Relaxed structures: P42/mnm MoO2(100) on P4/mmm TaRu(110)

7 cells of MoO2(100) on 6 of TaRu(110), with [01-1] along [1-11]; the film is strained by −1.7% and −4.7% in the plane and +3.9% along its normal. The learned potential PET-MAD placed the film on the substrate, for up to three pairs of terminations. DFT then relaxed up to 6 Å on each side of the interface, with the rest of the substrate held and the rest of the film rigid, and the same atoms of each slab alone.

The interface (35 Mo, 70 O, 36 Ru and 36 Ta atoms), relaxed in r2SCAN+rVV10:
177
Lattice="3.3781 4.3018 0 -13.5126 8.6036 0 0 0 38.4" pbc="T T F"
Ta -3.371 2.152 6.847
Ta 0.007 2.152 6.847
Ta -10.127 6.454 6.847
Ta -6.749 6.454 6.847
Ta -3.371 6.454 6.847
Ta -10.127 10.756 6.847
Ru -5.057 4.301 7.045
Ru -1.679 4.301 7.045
Ru 1.7 4.301 7.045
Ru -11.813 8.603 7.045
Ru -8.435 8.603 7.045
Ru -5.057 8.603 7.045
Ta 0 0 9.01
Ta -6.756 4.301 9.01
Ta -3.378 4.301 9.01
Ta 0 4.301 9.01
Ta -10.134 8.603 9.01
Ta -6.756 8.603 9.01
Ru -1.696 2.15 9.129
Ru 1.682 2.15 9.129
Ru -8.452 6.452 9.129
Ru -5.074 6.451 9.129
Ru -1.696 6.452 9.129
Ru -8.452 10.753 9.129
Ta -3.378 2.15 11.234
Ta 0 2.15 11.234
Ru -5.068 4.303 11.241
Ru -1.69 4.303 11.241
Ru 1.689 4.303 11.241
Ta -10.134 6.452 11.234
Ta -6.756 6.452 11.234
Ta -3.378 6.452 11.234
Ru -11.824 8.604 11.241
Ru -8.446 8.604 11.241
Ru -5.068 8.604 11.241
Ta -10.134 10.754 11.234
Ru -1.692 2.13 13.403
Ru 1.44 2.105 13.384
Ta -0.02 4.299 13.424
Ta -3.348 4.394 13.405
Ru -5.256 6.446 13.366
Ru -8.405 6.501 13.376
Ru -1.5 6.462 13.395
Ta -3.395 8.489 13.373
Ta -6.719 8.673 13.431
Ru -8.217 10.793 13.406
Ta -10.188 12.715 13.426
Ta -10.087 8.772 13.471
Ru -5.192 4.288 15.493
Ru 1.57 4.275 15.549
Ta -3.4 6.333 15.507
Ru -12.053 8.547 15.536
Ta -10.237 10.563 15.53
Ru -1.548 4.288 15.578
Ta -6.676 6.518 15.575
Ta -9.927 6.668 15.643
Ru -8.112 8.698 15.595
Ru -4.989 8.705 15.555
Ta 0.007 2.092 15.663
Ta -3.39 2.256 15.653
Ru -5.119 6.444 17.546
Ru -8.378 10.745 17.529
Ru -1.631 2.119 17.558
Ru -1.824 6.401 17.578
Ta -6.687 4.282 17.729
Ru -8.013 6.749 17.722
Ta -10.253 8.653 17.747
Ta -10.375 12.438 17.758
Ta -0.082 4.372 17.947
Ru 1.032 1.834 18.028
Ta -3.59 4.277 17.97
Ta -6.572 8.948 18.067
O 1.598 4.948 19.003
O -4.778 8.034 19.041
O -10.924 11.218 19.319
O -2.643 3.228 19.351
O -9.11 6.072 19.357
O -3.818 5.453 19.545
O -9.964 8.806 19.614
Mo -9.078 10.641 19.936
Mo -0.831 2.498 20.06
Mo -8.255 7.833 20.139
Mo -1.925 5.047 20.171
Mo -7.291 5.587 20.167
Mo -2.93 7.267 20.16
Mo -0.03 0.021 20.335
O -6.652 7.181 21.116
O -11.93 7.89 21.11
O -7.711 9.594 21.093
O 0.584 1.685 21.214
O -0.386 4.12 21.155
O -5.798 4.646 21.189
O -1.33 6.629 21.151
O -2.036 1.973 21.68
O -4.091 6.83 21.718
O -4.958 9.324 21.669
O 2.188 3.802 21.763
O -2.978 4.44 21.759
O -9.354 7.447 21.834
O -10.166 10.059 21.791
Mo -6.553 10.009 22.64
Mo -3.575 2.778 22.686
Mo 0.683 4.712 22.692
Mo -4.589 5.152 22.667
Mo -5.589 7.759 22.696
Mo -10.846 8.438 22.704
Mo -11.763 10.665 22.709
O 0.196 3.004 23.721
O -5.144 3.569 23.75
O -0.82 5.419 23.745
O -6.086 6.019 23.708
O -7.127 8.464 23.745
O -12.409 9.083 23.743
O -8.003 10.957 23.688
O -2.495 3.255 24.22
O 1.837 5.129 24.209
O -3.472 5.712 24.201
O -8.779 6.299 24.217
O -4.44 8.188 24.206
O -9.755 8.817 24.25
O -10.72 11.236 24.264
Mo -0.975 2.458 25.221
Mo 3.368 4.302 25.221
Mo -1.94 4.916 25.221
Mo -7.249 5.531 25.221
Mo -2.905 7.374 25.221
Mo -8.214 7.989 25.221
Mo -9.179 10.447 25.221
O 0.525 1.638 26.297
O -0.44 4.096 26.297
O -5.749 4.711 26.297
O -1.405 6.554 26.297
O -6.714 7.169 26.297
O -12.022 7.784 26.297
O -7.679 9.627 26.297
O -2.119 1.939 26.741
O 2.225 3.783 26.741
O -3.084 4.397 26.741
O -4.049 6.855 26.741
O -9.357 7.47 26.741
O -5.014 9.313 26.741
O -10.323 9.928 26.741
Mo 1.666 2.136 27.735
Mo -3.643 2.75 27.735
Mo 0.701 4.594 27.735
Mo -4.608 5.209 27.735
Mo -5.573 7.667 27.735
Mo -10.882 8.281 27.735
Mo -6.538 10.125 27.735
O 0.149 2.949 28.854
O -5.16 3.564 28.854
O -0.816 5.407 28.854
O -6.125 6.022 28.854
O -7.09 8.48 28.854
O -12.399 9.095 28.854
O -8.055 10.938 28.854
O -2.59 3.233 29.423
O 1.754 5.076 29.423
O -3.555 5.691 29.423
O -8.864 6.306 29.423
O -4.52 8.149 29.423
O -9.829 8.764 29.423
O -10.794 11.222 29.423
Mo -0.979 2.458 30.236
Mo 3.364 4.301 30.236
Mo -1.945 4.916 30.236
Mo -7.253 5.53 30.236
Mo -2.91 7.374 30.236
Mo -8.218 7.988 30.236
Mo -9.184 10.447 30.236
O -0.243 1.327 31.583
O -1.208 3.785 31.583
O -6.516 4.4 31.583
O -2.173 6.243 31.583
O -7.482 6.858 31.583
O -8.447 9.316 31.583
O -9.412 11.774 31.583

The strained slab of P42/mnm MoO2(100) alone (35 Mo and 70 O atoms), relaxed in r2SCAN+rVV10:
105
Lattice="3.3781 4.3018 0 -13.5126 8.6036 0 0 0 25.92" pbc="T T F"
O -1.755 3.583 6.693
O -2.787 6.048 6.732
O -8.053 6.671 6.725
O -3.715 8.479 6.73
O -9.057 9.075 6.746
O -9.966 11.582 6.693
O -0.91 1.088 6.764
Mo -1.876 4.953 8.024
Mo -7.175 5.577 8.03
Mo -9.11 10.501 8.028
Mo -0.955 2.503 8.056
Mo -2.905 7.391 8.087
Mo -8.206 8.002 8.088
Mo -13.488 8.614 8.051
O 0.747 1.742 8.689
O -0.178 4.211 8.692
O -5.485 4.796 8.678
O -1.178 6.68 8.697
O -6.469 7.312 8.688
O -11.76 7.928 8.687
O -7.426 9.717 8.685
O -10.175 10.042 9.449
O -2.028 2.012 9.463
O 2.33 3.856 9.469
O -2.924 4.483 9.461
O -4.006 6.898 9.505
O -9.308 7.527 9.507
O -4.849 9.417 9.464
Mo -3.641 2.852 10.485
Mo 0.719 4.629 10.485
Mo -4.548 5.141 10.48
Mo -5.585 7.822 10.486
Mo -10.894 8.437 10.48
Mo -6.478 10.064 10.483
Mo -11.813 10.735 10.481
O 0.139 2.973 11.449
O -0.824 5.441 11.442
O -6.1 6.064 11.4
O -8.032 10.985 11.402
O -5.206 3.569 11.473
O -7.149 8.489 11.472
O -12.448 9.116 11.468
O -2.519 3.281 11.973
O 1.815 5.116 11.965
O -3.489 5.713 11.969
O -8.792 6.328 11.974
O -4.458 8.21 11.977
O -9.769 8.825 11.971
O -10.722 11.254 11.971
Mo -0.022 0.014 12.994
Mo -0.988 2.473 12.994
Mo -1.953 4.931 12.994
Mo -7.261 5.545 12.994
Mo -2.918 7.389 12.994
Mo -8.226 8.004 12.994
Mo -9.192 10.462 12.994
O 0.512 1.653 14.07
O -0.453 4.111 14.07
O -5.761 4.726 14.07
O -1.418 6.569 14.07
O -6.727 7.184 14.07
O -12.035 7.798 14.07
O -7.692 9.642 14.07
O -2.131 1.953 14.514
O 2.212 3.797 14.514
O -3.096 4.412 14.514
O -4.062 6.87 14.514
O -9.37 7.484 14.514
O -5.027 9.328 14.514
O -10.335 9.943 14.514
Mo 1.653 2.151 15.508
Mo -3.655 2.765 15.508
Mo 0.688 4.609 15.508
Mo -4.621 5.223 15.508
Mo -5.586 7.681 15.508
Mo -10.894 8.296 15.508
Mo -6.551 10.14 15.508
O 0.136 2.964 16.627
O -5.172 3.578 16.627
O -0.829 5.422 16.627
O -6.138 6.037 16.627
O -7.103 8.495 16.627
O -12.411 9.109 16.627
O -8.068 10.953 16.627
O -2.603 3.247 17.196
O 1.741 5.091 17.196
O -3.568 5.705 17.196
O -8.876 6.32 17.196
O -4.533 8.164 17.196
O -9.841 8.778 17.196
O -10.807 11.236 17.196
Mo -0.992 2.472 18.009
Mo 3.351 4.316 18.009
Mo -1.957 4.93 18.009
Mo -7.266 5.545 18.009
Mo -2.923 7.389 18.009
Mo -8.231 8.003 18.009
Mo -9.196 10.461 18.009
O -0.255 1.342 19.356
O -1.221 3.8 19.356
O -6.529 4.414 19.356
O -2.186 6.258 19.356
O -7.494 6.873 19.356
O -8.459 9.331 19.356
O -9.425 11.789 19.356
